Relaxed surfaces of O25Ba5Nb16 (I4/mmm)

Miller indices refer to the conventional cell with roughly a = 4.2 Å, c = 71.0 Å. A slab's termination, or an adsorbate's site, needn't be the most stable one. Unless it was free, the lattice is the bulk crystal's, which may come from another functional.

A (103) slab (15 Ba, 48 Nb and 75 O atoms), relaxed in r2SCAN with the first 79 atoms held:
138
Lattice="4.194 0 0 -2.097 36.004 0 0 0 31.1562" pbc="T T F"
O 2.097 34.538 12.122
Ba 2.097 11.056 12.214
O 2.097 23.876 12.359
O 2.097 0.507 12.472
Nb 0 0.601 12.488
O 0 13.149 12.586
Nb 2.097 25.944 12.726
O 0 26.003 12.737
Nb 2.097 2.56 12.836
Ba 2.097 14.949 12.905
O 2.097 28.036 13.098
Nb 0 4.679 13.212
O 2.097 4.67 13.211
O 2.097 17.602 13.376
O 0 30.061 13.457
Nb 2.097 30.146 13.472
Nb 2.097 6.763 13.582
O 0 19.557 13.723
Nb 2.097 19.579 13.727
O 2.097 32.199 13.836
Nb 0 8.694 13.925
O 2.097 8.83 13.949
O 2.097 21.498 14.067
Ba 0 34.172 14.186
O 0 10.841 14.306
O 0 23.51 14.424
Nb 2.097 23.645 14.448
O 0 0.14 14.536
Nb 0 12.761 14.646
O 2.097 12.783 14.65
Nb 0 25.577 14.791
Nb 0 2.194 14.901
O 2.097 2.279 14.916
O 0 14.738 14.997
O 0 27.67 15.162
Nb 2.097 27.661 15.161
O 0 4.304 15.275
Ba 0 17.39 15.468
Nb 0 29.779 15.537
O 2.097 6.337 15.636
Nb 0 6.396 15.647
O 2.097 19.19 15.787
Nb 2.097 31.739 15.884
O 0 31.833 15.901
O 0 8.464 16.014
Ba 0 21.284 16.159
Ba 2.097 10.323 16.343
O 2.097 33.806 16.251
O 2.097 23.143 16.489
O 0 35.778 16.601
Nb 2.097 35.872 16.618
O 0 12.417 16.715
Nb 2.097 25.211 16.856
O 0 25.27 16.866
Nb 2.097 1.828 16.966
Ba 2.097 14.217 17.034
O 2.097 27.304 17.227
Nb 0 3.946 17.342
O 2.097 3.937 17.34
O 2.097 16.869 17.505
O 0 29.328 17.586
Nb 2.097 29.413 17.601
Nb 2.097 6.03 17.711
O 0 18.824 17.852
Nb 2.097 18.846 17.856
O 2.097 31.467 17.966
Nb 0 7.962 18.054
O 2.097 8.097 18.078
O 2.097 20.766 18.197
Ba 0 33.439 18.316
O 0 10.109 18.435
O 0 22.777 18.554
Nb 2.097 22.913 18.578
O 2.097 35.412 18.666
Nb 0 12.028 18.776
O 2.097 12.05 18.78
Nb 0 24.844 18.92
Nb 0 1.461 19.03
O 2.097 1.546 19.045
Ba 0 23.09 8.003
O 2.097 24.747 8.228
O 0 26.753 8.573
Nb 2.097 26.78 8.693
O 2.097 28.834 8.964
O 0 30.904 9.328
Nb 2.097 30.92 9.445
O 2.097 18.545 9.467
O 2.097 22.366 9.637
O 0 20.483 9.714
O 2.097 32.941 9.747
Nb 2.097 20.362 9.776
Ba 0 34.904 10.23
O 0 24.297 10.302
Nb 2.097 24.479 10.264
O 0 0.898 10.475
Nb 0 26.387 10.589
O 2.097 2.946 10.82
Nb 0 2.904 10.925
Nb 2.097 28.453 10.952
Ba 0 18.145 11.093
O 0 28.429 11.09
O 0 5.029 11.212
Nb 0 30.541 11.331
O 2.097 7.117 11.551
Nb 0 7.084 11.656
O 2.097 20.096 11.719
Nb 2.097 32.468 11.724
O 0 32.581 11.813
O 0 9.174 11.935
Ba 0 22.081 12.08
O 0 13.989 19.202
Nb 2.097 26.946 19.22
O 0 3.545 19.443
Ba 0 16.886 19.572
O 0 26.87 19.639
Nb 0 29.021 19.576
O 2.097 18.254 19.681
O 2.097 5.554 19.783
Nb 0 5.618 19.878
Nb 2.097 31.044 19.913
O 0 31.029 20.096
O 0 7.677 20.19
O 2.097 33.085 20.25
Ba 2.097 9.51 20.534
Nb 2.097 35.116 20.631
O 0 11.534 20.745
O 0 35.053 20.801
Nb 2.097 1.107 21.01
Ba 2.097 13.458 21.34
Nb 0 3.176 21.444
Nb 2.097 5.206 21.782
O 2.097 3.071 21.85
Nb 0 7.158 22.153
O 2.097 7.182 22.382
O 0 9.264 22.466
Nb 0 11.226 22.662
O 2.097 11.225 22.69
O 0 13.1 22.902

A (103) slab (15 Ba, 48 Nb and 75 O atoms), relaxed in r2SCAN with the first 50 atoms held:
138
Lattice="4.194 0 0 -2.097 36.004 0 0 0 28.076" pbc="T T F"
O 2.097 20.656 11.803
Nb 2.097 33.204 11.9
O 0 33.299 11.917
O 0 9.929 12.029
Ba 0 22.75 12.175
O 2.097 35.271 12.267
Ba 2.097 11.788 12.359
O 2.097 24.609 12.505
O 2.097 1.24 12.617
Nb 0 1.334 12.634
O 0 13.882 12.731
O 0 26.736 12.882
Nb 2.097 26.676 12.872
Nb 2.097 3.293 12.982
Ba 2.097 15.682 13.05
O 2.097 28.769 13.243
Nb 0 5.412 13.358
O 2.097 5.403 13.356
O 2.097 18.335 13.521
O 0 30.794 13.602
Nb 2.097 30.879 13.617
Nb 2.097 7.496 13.727
O 0 20.29 13.868
Nb 2.097 20.312 13.872
O 2.097 32.932 13.982
Nb 0 9.427 14.07
O 2.097 9.563 14.094
O 2.097 22.231 14.213
Ba 0 34.905 14.332
O 0 11.574 14.451
O 0 24.243 14.569
Nb 2.097 24.378 14.594
O 0 0.873 14.682
Nb 0 13.494 14.792
O 2.097 13.516 14.796
Nb 0 26.31 14.936
Nb 0 2.927 15.046
O 2.097 3.012 15.061
O 0 15.471 15.143
O 0 28.403 15.308
Nb 2.097 28.393 15.306
O 0 5.036 15.421
Ba 0 18.123 15.613
Nb 0 30.512 15.682
Nb 0 7.129 15.792
O 2.097 7.07 15.781
O 2.097 19.923 15.933
Nb 2.097 32.472 16.03
O 0 32.566 16.047
O 0 9.197 16.159
O 0 10.935 8.072
O 2.097 2.262 8.223
Ba 0 23.633 8.188
O 0 0.24 8.34
Ba 2.097 12.44 8.291
O 2.097 25.352 8.399
Nb 0 2.08 8.584
O 0 14.685 8.721
O 0 27.393 8.716
O 2.097 6.298 8.795
Nb 2.097 27.412 8.841
Nb 2.097 4.176 8.949
Ba 2.097 16.395 9.015
O 2.097 29.477 9.1
Nb 0 6.159 9.23
O 0 31.577 9.481
O 2.097 18.983 9.626
Nb 2.097 31.56 9.604
Nb 2.097 8.21 9.673
Nb 0 10.181 9.809
Nb 2.097 20.885 9.85
O 0 21.011 9.796
Ba 0 35.331 9.836
O 2.097 10.27 9.868
O 2.097 22.913 9.898
O 2.097 33.55 9.897
O 0 12.281 10.431
Nb 2.097 25.126 10.424
O 0 1.697 10.529
O 0 24.954 10.465
Nb 0 14.21 10.655
O 2.097 14.239 10.652
Nb 0 27.052 10.73
Nb 0 3.744 10.849
O 2.097 3.802 10.93
O 0 16.211 11.052
Nb 2.097 29.134 11.09
O 0 29.11 11.226
O 0 5.825 11.259
Ba 0 18.798 11.522
Nb 0 31.239 11.485
O 2.097 7.81 11.645
Nb 0 7.913 11.601
Ba 0 21.964 16.381
Ba 2.097 11.072 16.535
O 2.097 34.523 16.46
O 2.097 0.513 16.7
O 2.097 23.877 16.671
Nb 0 0.62 16.771
O 0 13.122 16.784
O 0 26.027 17.042
Nb 2.097 25.924 17.101
Nb 2.097 2.563 17.174
Ba 2.097 15.054 17.159
O 2.097 4.695 17.448
O 2.097 28.032 17.42
Nb 0 4.687 17.55
O 2.097 17.622 17.481
O 0 30.008 17.736
Nb 2.097 30.126 17.839
O 0 19.545 17.938
Nb 2.097 6.792 18.003
Nb 0 8.814 18.146
Nb 2.097 19.636 18.069
O 2.097 8.867 18.206
O 2.097 21.547 18.222
O 2.097 32.229 18.219
Ba 0 34.309 18.346
O 0 10.901 18.506
O 2.097 12.847 18.744
Nb 0 12.861 18.693
Nb 2.097 23.668 18.68
O 0 0.139 18.769
O 0 23.541 18.88
Nb 0 2.137 19.041
O 0 14.777 19.014
Nb 0 25.596 19.026
O 2.097 2.174 19.174
Nb 2.097 27.651 19.42
O 0 4.203 19.575
Ba 0 17.447 19.615
Nb 0 29.683 19.74
Nb 0 6.131 19.817
O 2.097 18.941 19.807
O 0 27.571 19.827
O 2.097 6.334 20.004
Nb 2.097 31.504 20.11
O 0 31.631 20.439

A (114) slab (20 Ba, 64 Nb and 100 O atoms), relaxed in r2SCAN:
184
Lattice="5.9312 0 0 2.9656 35.9428 0 0 0 27.313" pbc="T T F"
O 5.931 26.775 7.887
O 1.469 1.453 8.216
O 4.462 1.453 8.216
Nb 2.966 9.44 8.233
Nb 2.966 28.842 8.332
Ba 5.931 11.455 8.462
O 2.966 11.671 8.488
O 4.457 20.322 8.633
O 7.406 20.322 8.633
O 5.931 30.881 8.631
Nb 1.526 3.361 8.698
Nb 4.405 3.361 8.698
O 1.415 5.433 8.808
O 4.516 5.433 8.808
Nb 2.966 13.587 9.045
Ba 5.931 15.72 9.122
O 4.485 24.506 9.056
O 7.377 24.506 9.056
Nb 2.966 33.013 9.147
O 2.966 34.976 9.056
Ba 5.931 35.406 9.129
Nb 1.538 7.388 9.198
Nb 4.393 7.388 9.198
Nb 4.516 26.468 9.183
Nb 7.346 26.468 9.183
O 2.966 15.537 9.337
Ba 2.966 18.42 9.448
Nb 5.931 1.184 9.549
Ba 2.966 22.424 9.549
O 1.49 9.514 9.621
O 4.442 9.514 9.621
O 4.441 28.632 9.617
O 7.422 28.632 9.617
Nb 5.931 20.231 9.69
O 5.931 18.187 9.857
Nb 4.464 30.751 9.895
Nb 7.399 30.751 9.895
O 1.279 13.407 9.95
O 4.652 13.407 9.95
O 2.966 3.162 10.095
O 5.931 22.111 10.303
Nb 5.931 5.11 10.354
Nb 5.931 24.278 10.4
O 4.464 32.83 10.377
O 7.399 32.83 10.377
O 2.966 7.129 10.708
O 2.966 26.315 10.725
Nb 5.931 9.09 10.996
Nb 5.931 28.302 11.031
O 1.5 0.752 11.081
O 4.431 0.752 11.081
O 5.931 11.269 11.29
Ba 2.966 11.074 11.408
O 2.966 30.417 11.423
Nb 1.417 2.806 11.459
Nb 4.514 2.806 11.459
O 4.409 19.926 11.476
O 7.454 19.926 11.476
Nb 5.931 13.195 11.61
O 5.931 15.201 11.774
Nb 5.931 32.449 11.82
O 1.488 4.888 11.859
O 4.443 4.888 11.859
O 4.438 23.954 11.906
O 7.424 23.954 11.906
Ba 2.966 15.156 12.039
Nb 4.443 26.025 12.149
Nb 7.419 26.025 12.149
Nb 1.479 6.972 12.19
Nb 4.452 6.972 12.19
O 5.931 34.49 12.233
Ba 2.966 34.543 12.268
O 1.478 9.032 12.508
O 4.453 9.032 12.508
Ba 5.931 17.914 12.458
O 4.457 28.126 12.517
O 7.405 28.126 12.517
Nb 2.966 0.608 12.607
O 2.966 17.752 12.582
Nb 2.966 19.784 12.722
Nb 4.437 30.228 12.867
Nb 7.425 30.228 12.867
O 5.931 2.615 12.974
O 1.477 13.039 12.986
O 4.454 13.039 12.986
Ba 5.931 21.853 12.996
O 2.966 21.667 13.182
O 4.445 32.276 13.286
O 7.418 32.276 13.286
Nb 2.966 4.648 13.356
Nb 2.966 23.847 13.357
O 5.931 6.666 13.649
O 5.931 25.851 13.664
O 1.487 0.241 14.027
O 4.445 0.241 14.027
Nb 2.966 8.67 13.956
Nb 2.966 27.87 13.957
O 2.966 10.85 14.131
Ba 5.931 10.664 14.317
O 4.454 19.478 14.327
O 7.409 19.478 14.327
O 5.931 29.903 14.339
Nb 1.494 2.29 14.446
Nb 4.437 2.29 14.446
Nb 2.966 12.733 14.591
O 2.966 14.765 14.731
Nb 2.966 31.909 14.706
O 1.474 4.392 14.796
O 4.457 4.392 14.796
O 4.453 23.486 14.805
O 7.409 23.486 14.805
Ba 5.931 14.603 14.855
Ba 5.931 33.917 15.045
Nb 4.452 25.545 15.123
Nb 7.41 25.545 15.123
O 2.966 33.97 15.08
Nb 1.488 6.492 15.164
Nb 4.443 6.492 15.164
Ba 2.966 17.361 15.274
O 1.493 8.563 15.407
O 4.438 8.563 15.407
Nb 5.931 0.069 15.493
O 5.931 17.316 15.539
O 4.443 27.629 15.454
O 7.419 27.629 15.454
Nb 5.931 19.322 15.703
O 1.523 12.591 15.837
O 4.409 12.591 15.837
O 2.966 2.101 15.89
Ba 2.966 21.444 15.905
Nb 4.514 29.711 15.854
Nb 7.348 29.711 15.854
O 5.931 21.249 16.023
O 4.431 31.766 16.232
O 7.431 31.766 16.232
Nb 5.931 4.215 16.281
Nb 5.931 23.428 16.317
O 2.966 6.202 16.588
O 2.966 25.388 16.605
Nb 5.931 8.239 16.913
O 4.433 35.63 16.936
O 7.429 35.63 16.936
O 5.931 10.406 17.01
Nb 5.931 27.407 16.959
O 2.966 29.355 17.218
Nb 1.468 1.767 17.418
Nb 4.464 1.767 17.418
O 4.652 19.11 17.362
O 7.21 19.11 17.362
O 5.931 14.33 17.456
Nb 5.931 12.286 17.623
O 1.491 3.885 17.696
O 4.441 3.885 17.696
O 4.442 23.003 17.692
O 7.421 23.003 17.692
Ba 2.966 10.093 17.764
Nb 5.931 31.333 17.764
Ba 2.966 14.098 17.865
O 2.966 16.981 17.976
Nb 1.415 6.049 18.13
Nb 4.516 6.049 18.13
Nb 4.393 25.129 18.115
Nb 7.469 25.129 18.115
Ba 5.931 16.798 18.191
Ba 2.966 33.054 18.184
Nb 5.931 35.447 18.166
O 1.446 8.011 18.257
O 4.485 8.011 18.257
Nb 2.966 18.93 18.268
O 5.931 33.484 18.257
O 4.516 27.084 18.505
O 7.346 27.084 18.505
Nb 4.405 29.157 18.615
Nb 7.457 29.157 18.615
O 5.931 1.636 18.682
O 1.475 12.195 18.68
O 4.457 12.195 18.68
O 2.966 20.846 18.825
Ba 5.931 21.062 18.851
Nb 2.966 3.675 18.981
Nb 2.966 23.077 19.08
O 4.462 31.064 19.097
O 7.4 31.064 19.097
O 5.931 5.742 19.426

A (114) slab (20 Ba, 64 Nb and 100 O atoms), relaxed in r2SCAN:
184
Lattice="5.9312 0 0 2.9656 35.9428 0 0 0 28.5736" pbc="T T F"
Nb 5.931 6.015 8.161
O 1.484 14.502 8.268
O 4.447 14.502 8.268
O 2.966 8.2 8.452
O 1.47 1.863 8.843
O 4.461 1.863 8.843
Nb 5.931 10.175 8.875
Nb 1.498 3.771 9.127
Nb 4.433 3.771 9.127
Ba 2.966 12.429 9.054
O 5.931 12.269 9.228
O 2.966 31.344 9.241
Nb 5.931 14.293 9.304
O 1.479 5.953 9.471
O 4.452 5.953 9.471
O 5.931 35.454 9.543
Nb 1.491 8.065 9.708
Nb 4.441 8.065 9.708
Ba 2.966 16.09 9.664
O 4.423 25.087 9.678
O 7.439 25.087 9.678
Ba 2.966 35.855 9.698
Nb 5.931 33.645 10.025
O 5.931 16.15 10.081
Nb 4.49 27.003 10.134
Nb 7.372 27.003 10.134
Nb 2.966 1.651 10.179
O 1.522 10.129 10.16
O 4.409 10.129 10.16
Ba 5.931 18.706 10.17
O 2.966 18.769 10.343
O 4.423 29.059 10.281
O 7.439 29.059 10.281
Ba 5.931 23.129 10.525
O 5.931 3.657 10.626
Nb 4.365 31.058 10.55
Nb 7.497 31.058 10.55
Nb 2.966 20.729 10.716
O 2.966 22.66 10.758
Nb 2.966 5.598 10.892
O 1.537 13.952 11.019
O 4.394 13.952 11.019
Nb 2.966 24.857 11.034
O 4.375 33.247 11.005
O 7.487 33.247 11.005
O 5.931 7.699 11.24
O 5.931 26.828 11.53
Nb 2.966 9.689 11.616
O 1.467 1.23 11.679
O 4.464 1.23 11.679
O 4.6 20.565 11.71
O 7.262 20.565 11.71
Nb 2.966 28.816 11.74
Nb 1.519 3.306 12.034
Nb 4.412 3.306 12.034
Ba 5.931 11.734 11.991
O 2.966 11.785 12.102
O 5.931 30.871 12.065
O 1.481 5.406 12.374
O 4.45 5.406 12.374
Nb 2.966 13.729 12.382
Nb 2.966 32.861 12.46
Ba 5.931 15.553 12.648
O 4.461 24.435 12.556
O 7.402 24.435 12.556
Nb 1.48 7.498 12.67
Nb 4.451 7.498 12.67
O 2.966 15.709 12.77
O 5.931 18.315 12.871
Nb 4.403 26.49 12.922
Nb 7.459 26.49 12.922
O 2.966 34.959 12.861
Ba 5.931 35.053 13.009
O 1.477 9.549 13.093
O 4.454 9.549 13.093
Ba 2.966 18.332 13.075
Nb 5.931 1.102 13.182
Nb 5.931 20.298 13.278
O 4.431 28.588 13.276
O 7.431 28.588 13.276
O 2.966 3.11 13.54
Nb 4.483 30.685 13.54
Nb 7.38 30.685 13.54
O 5.931 22.197 13.657
Ba 2.966 22.386 13.715
Nb 5.931 5.161 13.842
O 1.493 13.507 13.863
O 4.438 13.507 13.863
O 4.449 32.733 13.931
O 7.414 32.733 13.931
Nb 5.931 24.328 14.052
O 2.966 7.197 14.158
O 2.966 26.299 14.416
Nb 5.931 9.168 14.521
O 1.482 0.763 14.642
O 4.449 0.763 14.642
O 4.438 19.989 14.71
O 7.424 19.989 14.71
Nb 5.931 28.335 14.732
Ba 2.966 11.11 14.859
O 5.931 11.299 14.917
Nb 1.449 2.811 15.034
Nb 4.483 2.811 15.034
O 2.966 30.386 15.033
O 1.5 4.908 15.298
O 4.431 4.908 15.298
Nb 5.931 13.198 15.295
Nb 5.931 32.394 15.392
Ba 2.966 15.164 15.498
O 4.454 23.946 15.481
O 7.408 23.946 15.481
Ba 2.966 34.386 15.564
Nb 1.528 7.006 15.652
Nb 4.403 7.006 15.652
O 5.931 15.181 15.703
O 5.931 34.48 15.712
O 2.966 17.787 15.803
Ba 5.931 17.943 15.926
Nb 4.451 25.998 15.904
Nb 7.411 25.998 15.904
O 1.47 9.061 16.018
O 4.461 9.061 16.018
Nb 2.966 0.635 16.114
Nb 2.966 19.767 16.191
O 4.45 28.09 16.199
O 7.412 28.09 16.199
O 5.931 2.625 16.509
O 2.966 21.711 16.471
Nb 4.412 30.19 16.539
Nb 7.451 30.19 16.539
Ba 5.931 21.762 16.582
Nb 2.966 4.68 16.833
O 1.331 12.931 16.864
O 4.6 12.931 16.864
O 4.464 32.266 16.895
O 7.398 32.266 16.895
O 5.931 6.668 17.044
Nb 2.966 23.807 16.957
O 5.931 25.797 17.333
Nb 2.966 8.639 17.539
O 1.556 0.249 17.569
O 4.375 0.249 17.569
O 4.394 19.544 17.554
O 7.468 19.544 17.554
Nb 2.966 27.898 17.682
O 2.966 10.835 17.816
Nb 2.966 12.767 17.858
O 5.931 29.839 17.948
Nb 1.566 2.438 18.024
Nb 4.365 2.438 18.024
Ba 5.931 10.367 18.049
O 2.966 14.727 18.231
O 1.508 4.437 18.292
O 4.423 4.437 18.292
Nb 1.441 6.493 18.44
Nb 4.49 6.493 18.44
Ba 5.931 14.79 18.403
O 4.409 23.367 18.414
O 7.453 23.367 18.414
Nb 2.966 31.845 18.395
O 5.931 17.346 18.492
Nb 2.966 35.793 18.548
O 1.508 8.409 18.895
O 4.423 8.409 18.895
Ba 2.966 17.406 18.91
Nb 4.441 25.431 18.866
Nb 7.422 25.431 18.866
Ba 5.931 33.584 18.875
O 2.966 33.984 19.031
O 4.452 27.543 19.103
O 7.41 27.543 19.103
O 2.966 2.152 19.333
Nb 5.931 19.203 19.269
O 5.931 21.227 19.345
Nb 4.433 29.725 19.446
Nb 7.43 29.725 19.446
Ba 2.966 21.067 19.519
Nb 5.931 23.321 19.699
O 4.461 31.633 19.73
O 7.401 31.633 19.73
O 2.966 25.296 20.122
O 4.447 18.994 20.305
O 7.415 18.994 20.305
Nb 5.931 27.481 20.413
